Relaxed surfaces of AgLaOS (P4/nmm)

Miller indices refer to the conventional cell with roughly a = 4.1 Å, c = 9.1 Å. A slab's termination, or an adsorbate's site, needn't be the most stable one. Unless it was free, the lattice is the bulk crystal's, which may come from another functional.

A (102) slab (8 Ag, 8 La, 8 O and 8 S atoms), relaxed in r2SCAN+rVV10:
32
Lattice="4.0531 0 0 0 12.1201 0 0 0 26.186" pbc="T T F"
O 1.013 3.982 7.853
S 1.013 7.368 8.159
Ag 1.013 10.031 8.183
La 1.013 1.768 8.621
La 3.04 4.908 8.592
S 3.04 11.46 8.778
Ag 3.04 8.504 9.284
O 3.04 2.684 9.357
Ag 1.013 7.317 10.807
O 1.013 1.333 10.877
S 1.013 4.696 11.184
La 1.013 11.157 11.509
La 3.04 2.245 11.735
S 3.04 8.684 11.989
Ag 3.04 6.03 12.337
O 3.04 12.077 12.341
Ag 1.013 4.656 13.849
O 1.013 10.729 13.845
S 1.013 2.002 14.197
La 1.013 8.441 14.451
La 3.04 11.649 14.677
S 3.04 5.99 15.002
O 3.04 9.353 15.309
Ag 3.04 3.369 15.379
O 1.013 8.002 16.829
Ag 1.013 2.182 16.902
S 1.013 11.346 17.408
La 1.013 5.778 17.594
La 3.04 8.918 17.566
Ag 3.04 0.655 18.003
S 3.04 3.318 18.027
O 3.04 6.704 18.333

A (103) slab (10 Ag, 10 La, 10 O and 10 S atoms), relaxed in r2SCAN+rVV10:
40
Lattice="4.0531 0 0 0 15.1339 0 0 0 26.499" pbc="T T F"
O 1.013 6.668 7.808
S 3.04 2.038 7.965
La 1.013 4.336 8.18
Ag 3.04 14.823 8.23
La 3.04 7.431 8.69
S 1.013 9.924 8.72
O 3.04 5.135 9.08
Ag 1.013 12.473 9.142
Ag 3.04 10.767 10.085
S 3.04 13.608 10.308
O 1.013 3.578 10.369
La 1.013 1.239 10.48
S 1.013 6.767 11.243
La 3.04 4.294 11.342
Ag 1.013 9.378 11.383
O 3.04 1.907 11.5
Ag 3.04 7.811 12.645
O 1.013 0.239 12.658
S 3.04 10.481 12.778
La 1.013 13.004 12.841
La 3.04 0.981 13.657
S 1.013 3.504 13.721
O 3.04 13.746 13.841
Ag 1.013 6.174 13.854
O 1.013 12.078 14.999
Ag 3.04 4.607 15.116
La 1.013 9.691 15.157
S 3.04 7.218 15.256
La 3.04 12.747 16.019
O 3.04 10.407 16.13
S 1.013 0.378 16.191
Ag 1.013 3.218 16.414
Ag 3.04 1.512 17.357
O 1.013 8.85 17.419
S 3.04 4.062 17.779
La 1.013 6.554 17.809
La 3.04 9.649 18.319
Ag 1.013 14.296 18.269
S 1.013 11.948 18.534
O 3.04 7.318 18.691

A (001) slab (4 Ag, 4 La, 4 O and 4 S atoms), relaxed in r2SCAN+rVV10:
16
Lattice="4.0531 0 0 0 4.0531 0 0 0 33.6605" pbc="T T F"
Ag 3.04 1.013 8.262
S 1.013 1.013 9.47
La 3.04 3.04 11.096
O 3.04 1.013 12.313
O 1.013 3.04 12.337
La 1.013 1.013 13.558
S 3.04 3.04 15.091
Ag 3.04 1.013 16.834
Ag 1.013 3.04 16.827
S 1.013 1.013 18.569
La 3.04 3.04 20.102
O 3.04 1.013 21.323
O 1.013 3.04 21.347
La 1.013 1.013 22.564
S 3.04 3.04 24.19
Ag 1.013 3.04 25.399

A (101) slab (6 Ag, 6 La, 6 O and 6 S atoms), relaxed in r2SCAN+rVV10:
24
Lattice="4.0531 0 0 0 9.8799 0 0 0 26.3054" pbc="T T F"
S 1.013 6.044 7.913
Ag 3.04 7.318 8.532
O 1.013 2.746 8.562
La 3.04 3.883 8.956
La 1.013 0.925 9.961
O 3.04 2.011 10.399
Ag 1.013 6.91 10.41
S 3.04 8.589 10.991
S 1.013 4.497 11.564
Ag 3.04 6.144 12.224
O 1.013 1.223 12.259
La 3.04 2.356 12.779
La 1.013 9.09 13.526
O 3.04 0.343 14.046
Ag 1.013 5.302 14.082
S 3.04 6.949 14.741
S 1.013 2.857 15.315
Ag 3.04 4.536 15.895
O 1.013 9.436 15.907
La 3.04 0.642 16.344
La 1.013 7.563 17.349
O 3.04 8.701 17.743
Ag 1.013 4.128 17.773
S 3.04 5.402 18.392

A (102) slab (12 Ag, 12 La, 12 O and 12 S atoms), relaxed in r2SCAN+rVV10 with the first 16 atoms held:
48
Lattice="4.0531 0 0 0 12.1201 0 0 0 32.2124" pbc="T T F"
Ag 1.013 4.665 13.846
O 1.013 10.725 13.846
S 1.013 2.019 14.192
La 1.013 8.453 14.528
La 3.04 11.642 14.671
S 3.04 5.956 15.008
Ag 3.04 3.31 15.353
O 3.04 9.37 15.353
Ag 1.013 1.954 16.859
O 1.013 8.014 16.859
S 1.013 11.428 17.205
La 1.013 5.743 17.542
La 3.04 8.931 17.684
S 3.04 3.245 18.021
Ag 3.04 0.599 18.366
O 3.04 6.659 18.366
O 1.013 3.978 7.852
S 1.013 7.363 8.169
Ag 1.013 10.02 8.182
La 1.013 1.761 8.609
La 3.04 4.908 8.593
S 3.04 11.455 8.773
O 3.04 2.677 9.347
Ag 3.04 8.504 9.301
Ag 1.013 7.328 10.826
O 1.013 1.328 10.869
S 1.013 4.691 11.183
La 1.013 11.143 11.513
La 3.04 2.241 11.712
S 3.04 8.681 12.007
Ag 3.04 6.037 12.337
O 3.04 12.078 12.336
O 1.013 5.306 19.877
Ag 1.013 11.347 19.875
S 1.013 8.703 20.205
La 1.013 3.023 20.501
La 3.04 6.242 20.7
S 3.04 0.574 21.03
O 3.04 3.936 21.344
Ag 3.04 10.056 21.386
O 1.013 2.587 22.865
Ag 1.013 8.88 22.911
S 1.013 5.93 23.44
La 1.013 0.357 23.619
La 3.04 3.503 23.603
Ag 3.04 7.364 24.031
S 3.04 10.021 24.043
O 3.04 1.286 24.36
